Relaxed structures: amorphous Si oxynitride with 69% N

A learned potential made each cell by melting and quenching, and DFT then relaxed it at 0 K.

A cell of the glass, with its volume free (N42O19Si41), relaxed in r2SCAN+rVV10:
102
Lattice="10.6597 0 0 0 10.6597 0 0 0 10.6597" pbc="T T T"
Si 5.032 1.572 0.035
Si 10.151 10.336 0.031
Si 10.497 4.902 0.078
Si 1.683 2.114 0.153
N 1.251 3.826 0.163
N 8.528 0.318 0.294
Si 1.006 7.713 0.481
N 10.169 8.651 0.65
N 3.331 1.678 0.719
N 6.433 2.47 0.661
N 0.515 0.939 0.835
Si 6.196 4.205 0.83
O 3.425 6.595 0.944
O 7.108 8.735 0.998
Si 9.167 7.32 1.168
Si 7.822 1.471 1.385
N 9.824 5.635 1.452
O 4.755 4.455 1.633
O 7.371 4.529 1.922
Si 4.203 5.91 2.147
N 1.415 7.899 2.153
Si 3.139 1.138 2.295
Si 6.716 7.864 2.343
N 9.128 2.11 2.396
O 5.538 6.769 2.377
O 6.984 0.589 2.485
Si 0.118 1.328 2.452
Si 8.594 5.368 2.597
N 8.205 7.078 2.604
O 2.751 10.263 2.626
O 4.647 1.466 2.792
N 1.739 2.088 2.967
Si 1.483 9.357 3.138
O 3.069 5.94 3.344
O 6.163 8.901 3.442
N 0.175 10.504 3.398
Si 1.723 6.934 3.516
Si 6.83 10.305 3.802
Si 8.536 2.767 3.948
N 9.075 4.415 3.954
O 0.416 6.116 3.982
Si 5.344 1.9 4.195
Si 2.328 3.018 4.228
O 8.329 10.005 4.295
N 1.755 8.37 4.509
N 6.877 2.719 4.585
Si 9.726 0.043 4.685
N 3.923 2.753 4.744
O 5.773 0.406 4.799
Si 10.45 4.889 4.845
N 9.465 1.761 4.973
N 1.312 3.987 5.096
O 3.982 8.669 5.821
Si 2.389 8.272 6.071
Si 7.019 2.645 6.392
Si 3.959 3.083 6.444
N 10.057 10.486 6.363
N 10.336 5.185 6.501
N 7.086 8.768 6.474
Si 1.584 5.047 6.572
N 2.231 6.663 6.596
Si 9.395 1.373 6.68
N 3.464 4.612 6.655
Si 5.348 8.539 6.701
O 5.493 2.768 6.858
O 8.058 3.77 6.967
N 7.689 1.165 7.058
N 2.784 1.999 7.067
N 1.617 9.152 7.314
Si 3.643 6.062 7.397
N 5.055 6.957 7.383
O 9.656 8.061 7.483
Si 10.597 9.392 7.537
Si 7.018 10.277 7.474
N 10.285 2.499 7.56
Si 9.58 4.122 7.645
Si 8.052 8.065 7.745
N 5.345 10.014 7.679
Si 1.3 2.62 7.893
N 1.38 4.308 8.155
N 7.435 6.581 8.239
Si 3.267 1.323 8.578
Si 5.83 6.612 8.924
N 7.742 9.425 8.862
Si 1.877 9.534 8.978
N 0.205 10.059 9.133
N 3.31 10.385 9.119
N 1.751 1.738 9.217
O 4.574 2.106 9.199
N 3.387 5.89 9.153
Si 4.849 9.694 9.278
N 9.313 4.596 9.369
Si 1.927 5.041 9.598
Si 7.999 5.683 9.562
N 5.021 8.003 9.766
N 6.357 5.244 10.06
Si 3.532 7.294 10.168
N 2.229 8.385 10.175
N 0.835 6.223 10.253
N 5.719 10.651 10.416
O 8.419 6.953 10.46
Si 7.281 9.879 10.474

A cell of the glass, with its volume free (N42O19Si41), relaxed in r2SCAN+rVV10:
102
Lattice="10.6958 0 0 0 10.6958 0 0 0 10.6958" pbc="T T T"
Si 2.793 4.138 0.253
Si 7.114 0.798 0.52
N 4.434 4.62 0.515
N 6.654 9.889 0.502
N 9.612 9.912 0.666
Si 2.914 10.395 0.768
N 5.622 1.573 1.008
Si 8.061 9.012 0.968
N 3.977 9.156 0.998
O 10.049 6.314 1.174
N 5.676 6.994 1.225
O 0.118 1.587 1.337
Si 0.359 3.214 1.404
N 1.805 4.226 1.63
Si 9.782 0.463 1.845
Si 4.838 5.634 1.809
O 2.675 0.708 1.945
N 8.105 0.842 2.003
Si 4.368 7.887 2.016
N 3.308 6.528 2.119
O 6.852 3.226 2.548
Si 5.634 2.108 2.641
N 9.977 3.829 2.613
Si 9.812 5.566 2.584
N 7.725 8.867 2.66
Si 2.086 5.522 2.809
N 4.097 2.673 3.257
O 0.559 5.95 3.306
N 8.242 5.865 3.282
Si 7.367 10.526 3.27
O 10.352 10.611 3.279
Si 2.728 1.527 3.391
N 5.453 5.127 3.362
O 4.835 8.426 3.466
Si 7.085 4.516 3.551
N 5.89 0.713 3.667
N 1.333 2.321 3.739
Si 8.112 7.569 3.813
Si 0.126 3.31 4.008
Si 4.23 4.172 4.173
N 9.73 8.035 4.173
N 2.8 5.07 4.304
Si 9.754 9.739 4.516
N 3.071 0.278 4.56
N 8.185 10.397 4.797
O 7.502 3.661 4.885
Si 4.797 0.327 4.999
O 1.759 7.519 5.025
Si 5.327 8.082 4.987
N 7.061 7.834 5.176
Si 0.202 7.718 5.405
N 10.248 3.708 5.495
O 4.839 3.926 5.639
Si 2.795 6.334 5.571
O 4.296 7.032 5.607
N 5.488 9.651 5.729
N 0.022 9.411 5.926
Si 7.199 9.479 5.911
Si 2.64 0.801 6.175
O 10.313 6.52 6.335
N 4.27 1.329 6.388
Si 7.841 3.269 6.427
N 0.994 1.317 6.529
Si 10.032 4.983 6.703
Si 10.561 2.552 6.803
Si 4.754 2.871 6.868
N 8.958 1.872 7.039
N 2.229 5.796 6.986
N 8.361 4.785 7.134
N 6.46 2.703 7.24
Si 0.548 10.436 7.157
O 7.793 9.947 7.362
N 2.304 10.202 7.443
O 3.404 3.314 7.702
N 0.162 3.888 7.815
Si 8.605 0.472 8.128
Si 2.943 4.891 8.107
O 4.424 5.386 8.611
N 10.199 10.498 8.558
Si 8.185 4.99 8.85
Si 6.942 2.474 8.874
Si 2.751 10.401 8.997
N 9.691 5.678 9.327
O 8.114 3.46 9.384
Si 0.324 4.503 9.368
N 5.496 8.192 9.388
N 7.585 1.012 9.49
N 5.448 2.949 9.492
N 2.003 4.812 9.59
Si 5.32 4.665 9.725
N 6.772 5.576 9.671
N 4.112 0.216 9.929
O 0.028 8.049 9.894
Si 10.662 9.668 10.039
Si 6.445 7.157 10.306
N 1.663 10.168 10.268
Si 9.629 6.948 10.428
Si 5.211 9.407 10.429
Si 4.538 1.925 10.457
O 3.037 2.502 10.64
O 10.611 3.518 10.582
N 8.107 7.671 10.638

A cell of the glass, with its volume free (N42O19Si41), relaxed in r2SCAN+rVV10:
102
Lattice="10.6184 0 0 0 10.6184 0 0 0 10.6184" pbc="T T T"
N 10.061 7.185 0.046
Si 2.132 10.477 0.128
Si 0.02 8.726 0.229
N 8.935 1.296 0.304
N 5.774 5.557 0.394
N 5.593 2.61 0.496
Si 9.344 2.948 0.6
N 4.07 8.143 0.729
Si 1.787 3.218 0.839
Si 4.332 6.416 0.838
Si 4.453 1.404 1.121
O 0.225 2.843 1.247
Si 6.36 4.052 1.187
N 8.106 3.769 1.483
O 1.738 4.703 1.458
Si 9.051 0.19 1.618
N 10.514 9.939 1.555
N 3.081 2.37 1.663
N 2.412 10.188 1.808
O 7.724 9.948 1.949
Si 3.838 9.319 2.085
N 5.058 10.615 2.089
N 3.859 6.05 2.39
Si 2.382 5.302 2.778
Si 1.078 10.54 2.754
N 6.167 4.378 2.913
O 9.383 1.063 2.966
Si 6.473 10.193 2.956
Si 7.939 4.252 3.129
Si 2.941 2.451 3.389
O 1.578 1.453 3.511
Si 4.734 5.112 3.523
O 1.136 6.091 3.454
N 8.882 5.58 3.707
O 6.2 8.738 3.718
N 3.215 4.154 3.784
N 3.618 8.693 3.771
O 4.366 1.829 3.934
N 6.936 0.827 4.094
N 0.8 9.531 4.082
Si 8.614 1.466 4.318
N 8.333 3.135 4.386
Si 10.569 5.537 4.404
Si 5.003 7.956 4.537
O 5.177 6.319 4.557
Si 5.635 1.618 4.894
Si 2.294 9.003 4.861
Si 8.364 6.401 5.186
O 0.669 4.283 5.258
N 9.878 1.208 5.521
Si 0.355 10.464 5.492
N 10 6.614 5.551
O 6.153 2.877 5.8
O 2.774 2.644 5.869
Si 7.624 3.616 5.86
O 7.396 5.224 5.897
N 1.881 7.672 5.894
N 2.129 10.491 5.869
O 4.833 0.73 6.106
N 7.673 7.683 6.096
O 4.833 8.266 6.118
Si 3.12 1.114 6.413
Si 0.225 7.766 6.405
N 10.089 9.29 6.393
Si 1.671 3.788 6.47
N 7.513 10.487 6.728
Si 8.438 9.144 6.798
Si 9.878 2.052 7.045
N 8.666 3.255 7.145
Si 2.137 6.847 7.419
Si 6.144 0.209 7.47
N 0.8 2.668 7.485
N 2.346 5.094 7.48
Si 7.565 6.932 7.682
Si 4.83 8.093 7.738
N 0.532 7.188 7.988
N 3.058 1.208 8.084
O 9.56 1.018 8.235
N 5.965 6.804 8.278
N 3.287 7.756 8.307
O 8.489 8.23 8.29
N 5.138 9.688 8.272
N 8.706 5.848 8.378
N 5.734 1.422 8.6
Si 8.539 4.173 8.617
Si 1.733 2.037 8.818
Si 4.325 0.442 8.937
N 4.594 4.184 8.874
Si 3 4.705 9.117
Si 9.823 7.003 9.057
N 6.963 4.053 9.176
Si 5.804 5.363 9.271
Si 5.69 2.909 9.365
Si 9.953 0.599 9.72
O 9.576 3.615 9.733
N 2.129 3.389 9.791
O 9.715 9.647 9.825
N 1.025 0.943 9.939
Si 2.916 7.793 10.023
N 3.124 6.071 10.215
N 1.657 8.898 10.248
N 3.73 0.476 10.467

A cell of the glass, with its volume free (N42O19Si41), relaxed in r2SCAN+rVV10:
102
Lattice="10.4336 0 0 0 10.4336 0 0 0 10.4336" pbc="T T T"
N 1.375 2.686 0.182
N 6.978 8.366 0.249
Si 4.657 1.514 0.275
N 6.181 5.035 0.271
O 3.6 4.791 0.605
Si 6.905 6.63 0.777
N 3.221 0.72 0.936
Si 2.038 4.252 0.907
Si 4.649 8.02 0.913
Si 6.652 9.895 1.132
N 9.347 9.352 1.261
Si 9.757 7.681 1.391
O 3.153 8.437 1.414
Si 1.857 1.672 1.453
Si 7.095 2.275 1.512
Si 4.921 5.157 1.489
N 8.45 6.38 1.498
N 5.352 2.24 1.644
N 5.401 6.776 1.713
N 7.685 0.685 1.857
O 0.616 0.762 1.914
Si 3.576 9.89 2.022
O 7.71 3.627 2.124
O 1.68 5.426 2.078
N 2.573 3.003 2.225
N 5.349 9.337 2.27
Si 9.459 0.366 2.382
Si 8.398 5.004 2.626
Si 4.149 2.889 2.794
O 0.095 7.297 2.755
N 4.918 4.395 3.032
N 9.937 4.519 3.143
Si 0.603 5.831 3.212
O 2.777 10.141 3.384
N 9.433 1.792 3.525
O 9.532 9.757 3.612
N 7.306 5.39 3.911
Si 5.807 8.782 4.097
Si 10.234 3.154 4.196
Si 6.139 4.163 4.239
N 4.071 2.165 4.351
N 6.671 2.446 4.363
N 7.481 8.358 4.525
Si 8.265 1.909 4.783
N 5.283 7.261 4.773
N 1.439 3.298 4.919
N 0.679 5.995 4.939
Si 3.225 9.915 4.928
N 5.006 10.099 4.87
Si 5.451 1.394 5.043
Si 7.11 6.72 4.983
Si 8.789 9.442 4.954
Si 2.746 2.317 5.421
O 9.124 3.146 5.489
N 2.575 8.393 5.468
N 7.977 0.39 5.653
Si 3.793 7.15 5.701
O 5.618 4.546 5.768
Si 1.596 4.805 5.789
O 10.09 8.975 5.805
N 2.46 0.684 5.874
N 3.153 5.539 5.912
Si 10.067 6.063 6.331
N 8.289 6.212 6.313
Si 1.071 8.503 6.461
Si 4.276 4.556 6.733
N 5.747 1.522 6.753
N 3.512 3.015 6.876
N 0.49 4.679 7.106
Si 7.086 0.519 7.157
O 4.348 7.577 7.171
N 0.48 7.205 7.345
Si 2.245 0.412 7.553
O 1.446 9.478 7.731
Si 4.498 1.937 7.836
Si 7.83 5.68 7.921
O 1.356 1.679 8.045
N 6.43 9.605 8.032
O 8.093 1.407 8.09
N 3.776 0.399 8.32
N 7.219 4.1 8.318
N 4.699 5.192 8.282
Si 5.011 6.877 8.449
N 6.758 6.898 8.498
N 8.998 8.764 8.734
Si 0.156 4.716 8.764
Si 10.073 7.375 8.812
Si 8.097 2.779 8.913
N 9.278 5.826 8.86
Si 7.36 8.467 8.945
O 9.783 3.129 9.015
Si 4.946 9.719 8.978
Si 5.721 4.205 9.285
Si 0.539 1.935 9.404
N 4.902 2.642 9.357
N 4.52 8.108 9.594
O 10.296 0.527 9.759
O 1.217 4.994 9.929
Si 9.895 9.425 10.111
N 0.275 7.838 10.318
N 5.579 0.121 10.36
O 7.578 2.453 10.38

A cell of the glass, with its volume free (N42O19Si41), relaxed in r2SCAN+rVV10:
102
Lattice="10.4369 0 0 0 10.4369 0 0 0 10.4369" pbc="T T T"
N 3.02 6.385 0.189
N 7.058 9.317 0.175
Si 5.699 8.324 0.267
O 7.971 2.928 0.44
O 2.315 9.729 0.407
Si 6.32 2.889 0.454
Si 1.551 5.32 0.506
Si 9.466 6.645 0.534
Si 6.807 5.392 0.665
N 5.832 6.704 0.761
N 2.865 3.759 1.004
N 0.36 3.952 0.995
O 5.903 1.543 1.22
N 8.451 5.392 1.19
N 9.306 8.221 1.18
N 0.579 6.52 1.336
Si 4.179 6.827 1.323
Si 9.11 3.778 1.369
N 5.862 4.19 1.526
N 4.515 8.571 1.512
Si 8.042 9.25 1.606
N 0.861 1.325 1.683
Si 1.413 2.979 1.898
Si 1.902 10.341 1.879
O 8.746 0.214 2.06
Si 4.24 4.157 2.217
Si 0.085 7.846 2.348
Si 9.871 1.213 2.699
N 3.809 5.81 2.703
Si 5.651 1.652 2.833
N 1.165 9.065 2.776
N 9.172 2.832 2.858
N 7.127 8.483 2.867
Si 5.381 8.952 2.927
N 4.297 2.698 3.176
N 5.551 0.088 3.346
N 2.671 0.381 3.403
N 1.76 3.14 3.643
N 9.669 7.57 3.923
Si 2.984 1.935 4.025
N 6.821 1.98 4.018
Si 3.508 6.775 4.118
N 4.549 8.166 4.146
Si 8.087 3.022 4.225
N 10.427 0.609 4.271
Si 8.05 8.244 4.334
Si 1.383 10.005 4.262
O 7.654 4.579 4.446
O 1.919 7.018 4.534
O 0.372 5.13 4.664
Si 6.509 0.408 4.779
Si 0.307 6.716 4.944
N 8.049 9.934 5.02
Si 1.47 3.991 5.131
N 7.096 7.092 5.34
N 4.363 6.242 5.447
Si 9.253 0.667 5.512
Si 5.425 7.567 5.505
O 2.739 1.585 5.65
N 8.758 2.357 5.699
Si 7.26 5.367 5.832
O 1.624 9.354 5.792
N 5.512 0.184 6.011
N 3.051 4.056 5.954
Si 4.311 5.032 6.515
N 0.684 3.533 6.594
N 0.045 7.259 6.593
Si 9.427 3.496 6.809
N 5.977 4.6 6.75
Si 3.107 2.598 6.901
N 8.569 5.033 6.888
O 5.215 8.23 6.94
O 9.977 0.439 6.953
Si 1.357 8.294 7.008
O 4.61 2.213 7.371
Si 5.178 0.679 7.491
N 2.664 7.67 7.896
Si 9.473 7.687 7.995
Si 4.114 8.598 8.026
O 8.155 8.672 8.06
N 4.174 5.391 8.214
Si 0.968 3.856 8.315
O 0.287 8.869 8.324
N 3.778 10.249 8.263
Si 10.319 0.087 8.463
O 6.487 0.46 8.519
N 2.437 2.935 8.497
Si 5.668 4.543 8.505
N 9.675 3.602 8.585
Si 8.625 5.024 8.631
Si 2.863 6.215 8.936
O 1.26 0.659 8.969
Si 7.613 9.894 9.091
N 1.426 5.287 9.151
N 9.322 6.526 9.228
O 4.928 8.158 9.325
O 9.029 0.241 9.398
N 7.058 5.036 9.361
Si 2.731 0.244 9.572
N 5.196 3.251 9.596
Si 3.504 2.951 9.894
O 3.426 1.422 10.425
